Relaxed surfaces of Ba2Ti6O13 (C2/m)

Miller indices refer to the conventional cell with roughly a = 15.0 Å, b = 4.0 Å, c = 9.1 Å, beta = 98.1°. A slab's termination, or an adsorbate's site, needn't be the most stable one. Unless it was free, the lattice is the bulk crystal's, which may come from another functional.

A (20-1) slab with N added as an adsorbate (8 Ba, 1 N, 52 O and 24 Ti atoms, net moment 1 μB), relaxed in r2SCAN with the first 58 atoms held:
85
Lattice="7.8917 0 0 -1.9709 10.9495 0 0 0 27.2245" pbc="T T F"
O 0 7.291 6.753
O 3.946 7.291 6.753
O -0.002 1.278 7.102
O 3.944 1.277 7.102
Ba 1.973 5.637 7.399
Ba 5.919 5.637 7.399
O 0 10.224 7.824
O 3.946 10.224 7.824
Ti 1.973 10.492 7.782
Ti 5.919 10.492 7.782
O 0 4.062 8.2
O 3.946 4.062 8.2
Ti 0 8.214 8.222
Ti 3.946 8.214 8.222
O 1.973 8.535 8.295
O 5.919 8.535 8.296
Ti 0 2.31 8.593
Ti 3.946 2.31 8.593
O 1.973 2.128 9.02
O 5.918 2.128 9.02
O 0 6.688 9.351
O 3.946 6.688 9.351
O 0 0.353 9.567
O 3.945 0.353 9.567
Ti 1.973 0.057 9.892
Ti 5.919 0.057 9.893
O 1.973 4.833 10.106
O 5.919 4.833 10.106
Ti 0 4.966 10.24
Ti 3.946 4.966 10.24
O 0.001 9.312 10.376
O 3.947 9.312 10.376
O 0 2.967 10.642
O 3.946 2.967 10.642
Ti 1.973 2.974 10.959
Ti 5.918 2.974 10.959
Ba 1.974 7.771 11.317
Ba 5.92 7.771 11.317
O 1.972 1.056 11.464
O 5.918 1.056 11.464
O 0.001 5.672 11.951
O 3.946 5.672 11.951
O 1.973 3.363 12.774
O 5.919 3.364 12.774
O 0.001 7.98 13.26
O 3.947 7.98 13.26
Ba 0 1.264 13.407
Ba 3.945 1.264 13.407
Ti 0.001 6.062 13.765
Ti 3.947 6.062 13.765
O 1.973 6.068 14.083
O 5.919 6.068 14.083
O 0.001 10.673 14.349
O 3.947 10.673 14.349
Ti 1.973 4.07 14.484
Ti 5.919 4.07 14.484
O 0 4.203 14.618
O 3.946 4.203 14.618
Ti -0.083 9.034 14.815
Ti 4.036 8.981 14.807
O 2.018 8.816 15.247
O 5.848 2.32 15.343
O 5.903 8.721 15.252
O 2.007 2.559 15.402
O 0.014 6.875 15.679
O 3.939 6.949 15.653
Ti 1.98 6.762 16.165
Ti 5.915 6.756 16.175
O 0.038 0.526 16.432
O 5.866 4.971 16.446
Ti 6.065 0.849 16.581
O 2.021 5.057 16.578
O 0.041 9.494 16.748
O 3.935 9.784 16.917
Ti 1.951 9.512 16.983
O 3.777 0.443 17.079
Ba 3.892 3.302 17.337
Ti 5.97 9.503 17.414
Ti 1.722 0.63 17.505
Ba -0.002 3.663 17.477
O 5.898 7.609 17.719
O 2.013 7.785 17.668
O 6.045 1.842 17.966
O 1.818 2.174 18.32
N -1.164 10.458 18.678

A (20-1) slab with N added as an adsorbate (8 Ba, 1 N, 52 O and 24 Ti atoms, net moment 1 μB), relaxed in r2SCAN with the first 58 atoms held:
85
Lattice="7.8917 0 0 -1.9709 10.9495 0 0 0 27.2245" pbc="T T F"
O 0 7.291 6.753
O 3.946 7.291 6.753
O -0.002 1.278 7.102
O 3.944 1.277 7.102
Ba 1.973 5.637 7.399
Ba 5.919 5.637 7.399
O 0 10.224 7.824
O 3.946 10.224 7.824
Ti 1.973 10.492 7.782
Ti 5.919 10.492 7.782
O 0 4.062 8.2
O 3.946 4.062 8.2
Ti 0 8.214 8.222
Ti 3.946 8.214 8.222
O 1.973 8.535 8.295
O 5.919 8.535 8.296
Ti 0 2.31 8.593
Ti 3.946 2.31 8.593
O 1.973 2.128 9.02
O 5.918 2.128 9.02
O 0 6.688 9.351
O 3.946 6.688 9.351
O 0 0.353 9.567
O 3.945 0.353 9.567
Ti 1.973 0.057 9.892
Ti 5.919 0.057 9.893
O 1.973 4.833 10.106
O 5.919 4.833 10.106
Ti 0 4.966 10.24
Ti 3.946 4.966 10.24
O 0.001 9.312 10.376
O 3.947 9.312 10.376
O 0 2.967 10.642
O 3.946 2.967 10.642
Ti 1.973 2.974 10.959
Ti 5.918 2.974 10.959
Ba 1.974 7.771 11.317
Ba 5.92 7.771 11.317
O 1.972 1.056 11.464
O 5.918 1.056 11.464
O 0.001 5.672 11.951
O 3.946 5.672 11.951
O 1.973 3.363 12.774
O 5.919 3.364 12.774
O 0.001 7.98 13.26
O 3.947 7.98 13.26
Ba 0 1.264 13.407
Ba 3.945 1.264 13.407
Ti 0.001 6.062 13.765
Ti 3.947 6.062 13.765
O 1.973 6.068 14.083
O 5.919 6.068 14.083
O 0.001 10.673 14.349
O 3.947 10.673 14.349
Ti 1.973 4.07 14.484
Ti 5.919 4.07 14.484
O 0 4.203 14.618
O 3.946 4.203 14.618
Ti -0.117 8.982 14.815
Ti 4.063 8.983 14.817
O 5.919 8.691 15.167
O 1.974 8.767 15.244
O 5.898 2.339 15.285
O 1.992 2.361 15.304
O 0.024 6.937 15.664
O 3.923 6.925 15.669
Ti 1.97 6.743 16.158
Ti 5.924 6.76 16.208
O 3.944 0.489 16.413
O 0 0.584 16.373
Ti 1.931 0.829 16.49
Ti 5.959 0.826 16.478
O 5.937 4.937 16.459
O 1.955 4.987 16.514
Ti 1.974 9.519 16.932
O 0.054 9.759 16.867
O 3.894 9.756 16.864
Ba 3.956 3.443 17.389
Ba -0.012 3.392 17.49
O 1.971 7.788 17.631
Ti 5.922 9.61 17.607
O 5.923 7.575 17.708
O 2.011 1.821 17.899
O 5.88 1.817 17.892
N 5.925 10.263 19.092

A (20-1) slab (8 Ba, 52 O and 24 Ti atoms), relaxed in r2SCAN with the first 58 atoms held:
84
Lattice="7.8917 0 0 -1.9709 10.9495 0 0 0 27.2245" pbc="T T F"
O 0 7.291 6.753
O 3.946 7.291 6.753
O -0.002 1.278 7.102
O 3.944 1.277 7.102
Ba 1.973 5.637 7.399
Ba 5.919 5.637 7.399
O 0 10.224 7.824
O 3.946 10.224 7.824
Ti 1.973 10.492 7.782
Ti 5.919 10.492 7.782
O 0 4.062 8.2
O 3.946 4.062 8.2
Ti 0 8.214 8.222
Ti 3.946 8.214 8.222
O 1.973 8.535 8.295
O 5.919 8.535 8.296
Ti 0 2.31 8.593
Ti 3.946 2.31 8.593
O 1.973 2.128 9.02
O 5.918 2.128 9.02
O 0 6.688 9.351
O 3.946 6.688 9.351
O 0 0.353 9.567
O 3.945 0.353 9.567
Ti 1.973 0.057 9.892
Ti 5.919 0.057 9.893
O 1.973 4.833 10.106
O 5.919 4.833 10.106
Ti 0 4.966 10.24
Ti 3.946 4.966 10.24
O 0.001 9.312 10.376
O 3.947 9.312 10.376
O 0 2.967 10.642
O 3.946 2.967 10.642
Ti 1.973 2.974 10.959
Ti 5.918 2.974 10.959
Ba 1.974 7.771 11.317
Ba 5.92 7.771 11.317
O 1.972 1.056 11.464
O 5.918 1.056 11.464
O 0.001 5.672 11.951
O 3.946 5.672 11.951
O 1.973 3.363 12.774
O 5.919 3.364 12.774
O 0.001 7.98 13.26
O 3.947 7.98 13.26
Ba 0 1.264 13.407
Ba 3.945 1.264 13.407
Ti 0.001 6.062 13.765
Ti 3.947 6.062 13.765
O 1.973 6.068 14.083
O 5.919 6.068 14.083
O 0.001 10.673 14.349
O 3.947 10.673 14.349
Ti 1.973 4.07 14.484
Ti 5.919 4.07 14.484
O 0 4.203 14.618
O 3.946 4.203 14.618
Ti 0.001 8.978 14.832
Ti 3.947 8.978 14.831
O 1.974 8.684 15.158
O 5.919 8.684 15.158
O 1.972 2.348 15.372
O 5.918 2.348 15.373
O 0.001 6.908 15.705
O 3.946 6.908 15.704
Ti 1.975 6.725 16.133
Ti 5.92 6.724 16.134
O 0 0.5 16.43
O 3.946 0.5 16.43
Ti 1.972 0.823 16.502
Ti 5.918 0.822 16.502
O 1.974 4.974 16.526
O 5.919 4.974 16.527
Ti 1.974 9.494 16.942
Ti 5.921 9.493 16.941
O 0.001 9.762 16.9
O 3.948 9.762 16.899
Ba 0 3.399 17.326
Ba 3.946 3.4 17.326
O 1.975 7.759 17.623
O 5.92 7.759 17.624
O 1.973 1.746 17.971
O 5.919 1.745 17.971
